Relaxed structures from a DFT study of H2O2 adsorbed on Si(111), with one CH3 on each top Si atom

They can include metastable forms and reference structures, such as a clean host or a free molecule. Learned potentials proposed many of the starting structures, and made any amorphous part.

A slab (C9H38O2Si54), relaxed in r2SCAN+rVV10 with the first 27 atoms held:
103
Lattice="11.531 0 0 -5.7655 9.9862 0 0 0 28" pbc="T T F"
H 1.919 1.111 5
H 5.762 1.111 5
H 9.606 1.111 5
H -0.003 4.44 5
H 3.841 4.44 5
H 7.684 4.44 5
H -1.925 7.769 5
H 1.919 7.769 5
H 5.762 7.769 5
Si 1.922 1.11 6.495
Si 5.766 1.11 6.495
Si 9.609 1.11 6.495
Si 0 4.438 6.495
Si 3.844 4.438 6.495
Si 7.687 4.438 6.495
Si -1.922 7.767 6.495
Si 1.922 7.767 6.495
Si 5.766 7.767 6.495
Si 0 0 7.28
Si 3.844 0 7.28
Si 7.687 0 7.28
Si -1.922 3.329 7.28
Si 1.922 3.329 7.28
Si 5.766 3.329 7.28
Si -3.844 6.657 7.28
Si 0 6.657 7.28
Si 3.844 6.657 7.28
Si -0.001 0 9.629
Si 3.842 0 9.629
Si 7.686 0 9.629
Si -1.923 3.329 9.629
Si 1.921 3.329 9.629
Si 5.766 3.328 9.629
Si -3.843 6.658 9.628
Si -0.002 6.658 9.628
Si 3.843 6.658 9.629
Si -0.001 2.219 10.415
Si 3.843 2.219 10.414
Si 7.687 2.219 10.416
Si -1.922 5.547 10.415
Si 1.921 5.548 10.411
Si 5.767 5.548 10.412
Si -3.845 8.876 10.416
Si -0.001 8.876 10.414
Si 3.843 8.877 10.415
Si -0.002 2.217 12.766
Si 3.843 2.212 12.764
Si 7.687 2.218 12.767
Si -1.925 5.545 12.766
Si 1.916 5.549 12.76
Si 5.769 5.546 12.762
Si -3.846 8.873 12.767
Si -0.003 8.875 12.763
Si 3.843 8.876 12.765
Si 3.841 4.437 13.535
Si 1.92 1.107 13.556
Si 5.767 1.106 13.557
Si 9.608 1.108 13.559
Si -0.002 4.437 13.555
Si 7.687 4.435 13.563
Si -1.923 7.764 13.557
Si 1.92 7.767 13.553
Si 5.764 7.763 13.559
C 3.856 4.464 15.446
C 1.925 1.111 15.463
C 5.763 1.104 15.461
C 9.611 1.11 15.465
C 0.01 4.441 15.461
C 7.693 4.44 15.465
C -1.923 7.765 15.463
C 1.918 7.77 15.46
C 5.762 7.764 15.466
H 6.368 0.282 15.85
H 4.749 0.984 15.846
H 2.341 2.043 15.849
H 0.619 3.623 15.849
H 4.495 3.667 15.834
H 2.85 4.337 15.85
H 0.417 5.377 15.846
H 4.248 5.429 15.779
H 0.904 7.657 15.849
H 2.325 8.706 15.848
H 2.527 0.288 15.853
H 10.214 0.288 15.855
H 0.914 1.004 15.858
H 8.599 1.002 15.858
H 6.163 2.036 15.863
H 10.022 2.043 15.853
H 8.319 3.636 15.857
H -0.999 4.325 15.86
H 6.692 4.296 15.872
H 8.079 5.383 15.854
H -1.319 6.945 15.855
H 6.347 6.933 15.863
H 2.522 6.952 15.854
H -2.936 7.651 15.854
H 4.746 7.678 15.855
H -1.514 8.7 15.853
H 6.189 8.69 15.855
H 4.591 4.726 17.674
O 5.733 3.299 18.117
O 5.136 4.575 18.462
H 5.257 2.711 18.718

A slab (C9H38O2Si54), relaxed in r2SCAN+rVV10 with the first 27 atoms held:
103
Lattice="11.531 0 0 -5.7655 9.9862 0 0 0 28" pbc="T T F"
H 1.919 1.111 5
H 5.762 1.111 5
H 9.606 1.111 5
H -0.003 4.44 5
H 3.841 4.44 5
H 7.684 4.44 5
H -1.925 7.769 5
H 1.919 7.769 5
H 5.762 7.769 5
Si 1.922 1.11 6.495
Si 5.766 1.11 6.495
Si 9.609 1.11 6.495
Si 0 4.438 6.495
Si 3.844 4.438 6.495
Si 7.687 4.438 6.495
Si -1.922 7.767 6.495
Si 1.922 7.767 6.495
Si 5.766 7.767 6.495
Si 0 0 7.28
Si 3.844 0 7.28
Si 7.687 0 7.28
Si -1.922 3.329 7.28
Si 1.922 3.329 7.28
Si 5.766 3.329 7.28
Si -3.844 6.657 7.28
Si 0 6.657 7.28
Si 3.844 6.657 7.28
Si 0.002 0.002 9.628
Si 3.843 0.002 9.628
Si 7.688 0.002 9.629
Si -1.921 3.33 9.629
Si 1.922 3.33 9.629
Si 5.766 3.331 9.629
Si -3.844 6.659 9.629
Si 0 6.659 9.629
Si 3.845 6.659 9.629
Si 0.001 2.221 10.416
Si 3.844 2.221 10.414
Si 7.688 2.221 10.415
Si -1.921 5.549 10.415
Si 1.923 5.55 10.414
Si 5.767 5.549 10.416
Si -3.842 8.878 10.415
Si 0 8.879 10.411
Si 3.846 8.878 10.413
Si 0 2.219 12.767
Si 3.843 2.221 12.763
Si 7.689 2.221 12.765
Si -1.921 5.549 12.765
Si 1.924 5.544 12.765
Si 5.767 5.55 12.766
Si -3.845 8.877 12.765
Si -0.004 8.88 12.76
Si 3.849 8.878 12.762
Si 1.921 7.769 13.535
Si 1.924 1.11 13.556
Si 5.766 1.113 13.553
Si 9.61 1.109 13.558
Si 0.001 4.439 13.556
Si 3.848 4.439 13.559
Si 7.689 4.44 13.558
Si -1.921 7.768 13.555
Si 5.768 7.767 13.562
C 1.935 7.802 15.446
C 1.926 1.113 15.462
C 5.765 1.12 15.46
C 9.611 1.113 15.466
C 0.009 4.446 15.463
C 3.845 4.439 15.463
C 7.694 4.444 15.464
C -1.908 7.775 15.461
C 5.78 7.773 15.464
H 2.334 2.048 15.849
H 6.172 2.057 15.845
H 2.832 4.316 15.85
H 0.426 5.379 15.846
H 8.108 5.378 15.85
H -1.298 6.958 15.849
H 2.574 7.008 15.84
H -1.501 8.712 15.844
H 2.325 8.77 15.774
H 2.532 0.294 15.854
H 6.371 0.303 15.856
H 10.197 0.283 15.863
H 0.914 0.998 15.855
H 4.753 1.007 15.851
H 8.596 1.028 15.858
H 10.039 2.04 15.852
H 0.611 3.624 15.853
H 4.454 3.62 15.852
H 8.297 3.623 15.855
H -1.002 4.342 15.861
H 6.683 4.339 15.86
H 4.242 5.373 15.864
H 6.406 6.968 15.854
H 4.78 7.631 15.876
H -2.917 7.659 15.861
H 0.929 7.676 15.851
H 6.17 8.716 15.851
H 2.687 8.109 17.668
O 3.798 6.665 18.134
O 3.234 7.962 18.456
H 3.312 6.102 18.751

A slab (C9H38O2Si54), relaxed in r2SCAN+rVV10 with the first 27 atoms held:
103
Lattice="11.531 0 0 -5.7655 9.9862 0 0 0 28" pbc="T T F"
H 1.919 1.111 5
H 5.762 1.111 5
H 9.606 1.111 5
H -0.003 4.44 5
H 3.841 4.44 5
H 7.684 4.44 5
H -1.925 7.769 5
H 1.919 7.769 5
H 5.762 7.769 5
Si 1.922 1.11 6.495
Si 5.766 1.11 6.495
Si 9.609 1.11 6.495
Si 0 4.438 6.495
Si 3.844 4.438 6.495
Si 7.687 4.438 6.495
Si -1.922 7.767 6.495
Si 1.922 7.767 6.495
Si 5.766 7.767 6.495
Si 0 0 7.28
Si 3.844 0 7.28
Si 7.687 0 7.28
Si -1.922 3.329 7.28
Si 1.922 3.329 7.28
Si 5.766 3.329 7.28
Si -3.844 6.657 7.28
Si 0 6.657 7.28
Si 3.844 6.657 7.28
Si 0 0 9.629
Si 3.844 -0.001 9.628
Si 7.688 0 9.629
Si -1.922 3.329 9.629
Si 1.921 3.33 9.629
Si 5.766 3.329 9.629
Si -3.843 6.657 9.629
Si -0.001 6.659 9.628
Si 3.844 6.659 9.629
Si 0 2.219 10.415
Si 3.844 2.218 10.411
Si 7.688 2.219 10.415
Si -1.921 5.548 10.416
Si 1.921 5.549 10.413
Si 5.766 5.548 10.414
Si -3.843 8.876 10.414
Si 0 8.877 10.414
Si 3.844 8.877 10.416
Si 0 2.219 12.765
Si 3.845 2.214 12.76
Si 7.689 2.218 12.765
Si -1.919 5.548 12.766
Si 1.92 5.552 12.762
Si 5.771 5.551 12.764
Si -3.843 8.874 12.763
Si 0.002 8.875 12.764
Si 3.843 8.876 12.766
Si 3.846 4.436 13.536
Si 1.922 1.107 13.553
Si 5.767 1.108 13.554
Si 9.611 1.108 13.557
Si 0.003 4.438 13.558
Si 7.69 4.437 13.556
Si -1.92 7.767 13.556
Si 1.923 7.769 13.56
Si 5.766 7.769 13.558
C 3.817 4.434 15.447
C 1.923 1.102 15.46
C 5.762 1.117 15.46
C 9.611 1.111 15.463
C 0.007 4.437 15.465
C 7.688 4.441 15.463
C -1.916 7.768 15.462
C 1.918 7.778 15.462
C 5.775 7.768 15.462
H 2.528 0.281 15.848
H 0.91 0.987 15.85
H 4.749 1 15.849
H 6.166 2.054 15.847
H 2.786 4.284 15.779
H 4.184 5.386 15.838
H 6.389 6.951 15.846
H 2.303 8.723 15.85
H 6.182 8.704 15.849
H 6.369 0.301 15.858
H 10.209 0.287 15.856
H 8.598 1.004 15.854
H 2.331 2.034 15.854
H 10.025 2.043 15.852
H 0.59 3.6 15.854
H 4.433 3.628 15.851
H 8.287 3.618 15.856
H -1.008 4.344 15.857
H 6.673 4.334 15.851
H 0.436 5.36 15.861
H 8.1 5.374 15.851
H -1.309 6.949 15.852
H 2.543 6.984 15.871
H 0.909 7.643 15.854
H 4.769 7.645 15.868
H -2.928 7.654 15.854
H -1.508 8.702 15.851
H 3.142 4.971 17.661
O 3.842 6.652 18.13
O 2.979 5.528 18.438
H 4.553 6.511 18.769

A slab (C9H38O2Si54), relaxed in r2SCAN+rVV10 with the first 27 atoms held:
103
Lattice="11.531 0 0 -5.7655 9.9862 0 0 0 28" pbc="T T F"
H 1.919 1.111 5
H 5.762 1.111 5
H 9.606 1.111 5
H -0.003 4.44 5
H 3.841 4.44 5
H 7.684 4.44 5
H -1.925 7.769 5
H 1.919 7.769 5
H 5.762 7.769 5
Si 1.922 1.11 6.495
Si 5.766 1.11 6.495
Si 9.609 1.11 6.495
Si 0 4.438 6.495
Si 3.844 4.438 6.495
Si 7.687 4.438 6.495
Si -1.922 7.767 6.495
Si 1.922 7.767 6.495
Si 5.766 7.767 6.495
Si 0 0 7.28
Si 3.844 0 7.28
Si 7.687 0 7.28
Si -1.922 3.329 7.28
Si 1.922 3.329 7.28
Si 5.766 3.329 7.28
Si -3.844 6.657 7.28
Si 0 6.657 7.28
Si 3.844 6.657 7.28
Si 0 0.005 9.63
Si -1.922 3.327 9.627
Si 1.922 3.327 9.626
Si 5.763 3.35 9.63
Si -3.842 6.667 9.635
Si 0.001 6.651 9.625
Si 3.84 6.672 9.634
Si -1.921 9.976 9.626
Si 1.917 9.981 9.626
Si 0.001 2.22 10.416
Si 3.849 2.212 10.388
Si 7.679 2.218 10.388
Si -1.922 5.545 10.411
Si 1.925 5.545 10.408
Si 5.762 5.578 10.437
Si -3.85 8.884 10.431
Si 0 8.864 10.419
Si 3.846 8.891 10.43
Si 3.842 2.145 12.723
Si 7.684 2.15 12.722
Si -0.001 2.227 12.766
Si 5.762 5.292 12.778
Si -1.931 5.531 12.757
Si 1.942 5.532 12.753
Si 0 8.821 12.771
Si -3.828 8.922 12.785
Si 3.823 8.932 12.783
Si 5.766 1.056 13.541
Si 3.8 4.311 13.526
Si 7.732 4.324 13.515
Si 0.01 4.447 13.547
Si 1.936 1.133 13.557
Si 9.59 1.146 13.559
Si -1.942 7.743 13.571
Si 1.945 7.744 13.569
O 5.757 6.549 13.846
Si 5.757 8.179 13.836
C 5.786 1.055 15.443
C 0.054 4.392 15.448
C 3.874 4.432 15.426
C 7.624 4.531 15.407
C 2.059 1.207 15.46
C 9.465 1.294 15.461
C -1.919 7.696 15.473
C 1.938 7.715 15.47
H 7.439 5.591 15.594
H 8.67 1.994 15.72
H 4.334 5.384 15.699
C 5.713 8.58 15.667
H 6.524 0.345 15.817
H 4.811 0.776 15.843
H 2.699 2.037 15.761
H 6.041 2.038 15.84
H 0.788 3.658 15.783
H 6.789 3.956 15.812
H -1.297 6.874 15.829
H 2.645 6.976 15.85
H 2.485 0.285 15.859
H 9.238 0.34 15.933
H 1.087 1.349 15.931
H 10.392 1.668 15.898
H 4.474 3.625 15.851
H -0.914 4.102 15.858
H 8.533 4.241 15.932
H 2.881 4.389 15.875
H 0.331 5.357 15.874
H -2.922 7.543 15.872
H 0.946 7.469 15.853
H -1.526 8.624 15.892
H 2.218 8.685 15.88
H 5.679 9.638 15.903
H 4.832 8.102 16.104
H 6.583 8.149 16.168
H 6.218 5.481 17.302
O 5.775 5.97 18.002
H 5.096 5.367 18.315

A slab (C9H38O2Si54), relaxed in r2SCAN+rVV10 with the first 27 atoms held:
103
Lattice="11.531 0 0 -5.7655 9.9862 0 0 0 28" pbc="T T F"
H 1.919 1.111 5
H 5.762 1.111 5
H 9.606 1.111 5
H -0.003 4.44 5
H 3.841 4.44 5
H 7.684 4.44 5
H -1.925 7.769 5
H 1.919 7.769 5
H 5.762 7.769 5
Si 1.922 1.11 6.495
Si 5.766 1.11 6.495
Si 9.609 1.11 6.495
Si 0 4.438 6.495
Si 3.844 4.438 6.495
Si 7.687 4.438 6.495
Si -1.922 7.767 6.495
Si 1.922 7.767 6.495
Si 5.766 7.767 6.495
Si 0 0 7.28
Si 3.844 0 7.28
Si 7.687 0 7.28
Si -1.922 3.329 7.28
Si 1.922 3.329 7.28
Si 5.766 3.329 7.28
Si -3.844 6.657 7.28
Si 0 6.657 7.28
Si 3.844 6.657 7.28
Si -0.001 0.004 9.63
Si -1.921 3.328 9.626
Si 1.923 3.326 9.626
Si 5.763 3.348 9.629
Si -3.841 6.667 9.635
Si 0.002 6.651 9.625
Si 3.84 6.671 9.634
Si -1.922 9.976 9.627
Si 1.916 9.981 9.626
Si 0.002 2.22 10.414
Si 3.85 2.212 10.391
Si 7.68 2.218 10.388
Si -1.92 5.545 10.41
Si 1.926 5.544 10.409
Si 5.763 5.577 10.433
Si -3.851 8.884 10.433
Si -0.001 8.864 10.419
Si 3.845 8.892 10.429
Si 3.843 2.146 12.727
Si 7.684 2.149 12.723
Si 0.002 2.229 12.763
Si 5.762 5.29 12.771
Si -1.931 5.533 12.756
Si 1.944 5.531 12.755
Si -0.004 8.821 12.77
Si -3.828 8.923 12.788
Si 3.82 8.934 12.783
Si 5.767 1.055 13.541
Si 3.804 4.312 13.531
Si 7.732 4.324 13.511
Si 0.009 4.447 13.546
Si 1.937 1.133 13.559
Si 9.593 1.149 13.556
Si -1.945 7.742 13.578
Si 1.941 7.745 13.566
O 5.754 6.551 13.833
Si 5.754 8.181 13.832
C 5.795 1.055 15.442
C 0.061 4.374 15.445
C 3.904 4.435 15.43
C 7.64 4.559 15.401
C 2.061 1.203 15.463
C 9.473 1.305 15.456
C -1.923 7.702 15.478
C 1.923 7.7 15.468
H 7.353 5.602 15.554
H 8.76 2.09 15.711
H 4.387 5.379 15.692
C 5.686 8.564 15.668
H 6.536 0.345 15.813
H 4.823 0.776 15.849
H 2.713 2.022 15.764
H 6.054 2.038 15.836
H 4.499 3.621 15.848
H 0.847 3.688 15.766
H -1.319 6.868 15.838
H 2.612 6.94 15.841
H 0.924 7.469 15.84
H 2.472 0.273 15.861
H 9.134 0.381 15.922
H 1.091 1.361 15.933
H 10.432 1.57 15.903
H 6.878 3.927 15.859
H -0.881 4.007 15.854
H 2.919 4.409 15.895
H 8.596 4.379 15.894
H 0.271 5.349 15.886
H -2.925 7.575 15.89
H -1.505 8.62 15.892
H 2.219 8.66 15.892
H 5.701 9.619 15.918
H 4.759 8.136 16.062
H 6.518 8.077 16.185
H 7.496 5.743 17.589
O 7.498 6.537 18.134
H 6.654 6.516 18.592

A slab (C9H38O2Si54), relaxed in r2SCAN+rVV10 with the first 27 atoms held:
103
Lattice="11.531 0 0 -5.7655 9.9862 0 0 0 28" pbc="T T F"
H 1.919 1.111 5
H 5.762 1.111 5
H 9.606 1.111 5
H -0.003 4.44 5
H 3.841 4.44 5
H 7.684 4.44 5
H -1.925 7.769 5
H 1.919 7.769 5
H 5.762 7.769 5
Si 1.922 1.11 6.495
Si 5.766 1.11 6.495
Si 9.609 1.11 6.495
Si 0 4.438 6.495
Si 3.844 4.438 6.495
Si 7.687 4.438 6.495
Si -1.922 7.767 6.495
Si 1.922 7.767 6.495
Si 5.766 7.767 6.495
Si 0 0 7.28
Si 3.844 0 7.28
Si 7.687 0 7.28
Si -1.922 3.329 7.28
Si 1.922 3.329 7.28
Si 5.766 3.329 7.28
Si -3.844 6.657 7.28
Si 0 6.657 7.28
Si 3.844 6.657 7.28
Si 3.836 0.002 9.625
Si 7.676 0.005 9.627
Si 11.527 0 9.626
Si -1.919 3.327 9.63
Si 1.919 3.329 9.626
Si 5.771 3.323 9.635
Si 3.861 6.65 9.629
Si -3.831 6.653 9.633
Si -0.004 6.664 9.626
Si -0.001 2.218 10.415
Si 3.84 2.219 10.41
Si 7.697 2.221 10.432
Si -1.911 5.538 10.43
Si 5.792 5.536 10.434
Si 1.924 5.555 10.387
Si -3.849 8.874 10.409
Si -0.012 8.883 10.419
Si 3.833 8.875 10.39
Si 1.861 5.584 12.722
Si 3.78 8.91 12.725
Si 0.006 2.213 12.764
Si 3.833 2.232 12.756
Si 7.722 2.181 12.785
Si -1.864 5.539 12.784
Si 5.545 5.677 12.773
Si -3.872 8.865 12.754
Si -0.049 8.903 12.771
Si 1.923 1.095 13.545
Si 3.722 4.455 13.509
Si 1.875 7.791 13.542
Si 5.676 7.862 13.531
Si 5.756 1.139 13.571
Si 9.623 1.081 13.556
Si 0.04 4.434 13.557
Si -1.955 7.76 13.569
Si 8.05 4.238 13.833
O 6.635 5.047 13.838
C 1.843 1.093 15.446
C 3.973 4.434 15.399
C 5.735 7.736 15.43
C 1.861 7.768 15.444
C 9.621 0.943 15.459
C 5.707 1.143 15.473
C 0.24 4.464 15.457
C -1.984 7.786 15.47
H 4.992 4.076 15.566
C 8.418 4.086 15.666
H 1.272 4.713 15.708
H 6.323 6.86 15.713
H 0.848 0.791 15.775
H 4.686 1.005 15.83
H 2.035 2.089 15.849
H 3.884 5.439 15.817
H 2.568 7.038 15.839
H -2.981 7.549 15.846
H 0.87 7.502 15.815
H 2.126 8.745 15.85
H -1.699 8.769 15.849
H 4.263 9.965 15.765
H 6.322 0.344 15.891
H 2.563 0.401 15.883
H 8.607 1.027 15.853
H 10.221 1.721 15.93
H 6.068 2.091 15.873
H 0.014 3.497 15.906
H 9.357 3.599 15.905
H 3.287 3.771 15.926
H -0.406 5.206 15.924
H -1.288 7.058 15.886
H 4.735 7.625 15.853
H 6.197 8.614 15.883
H 8.435 5.092 16.095
H 7.617 3.542 16.17
H 5.492 5.053 17.298
O 6.139 5.105 18.009
H 5.666 5.532 18.727
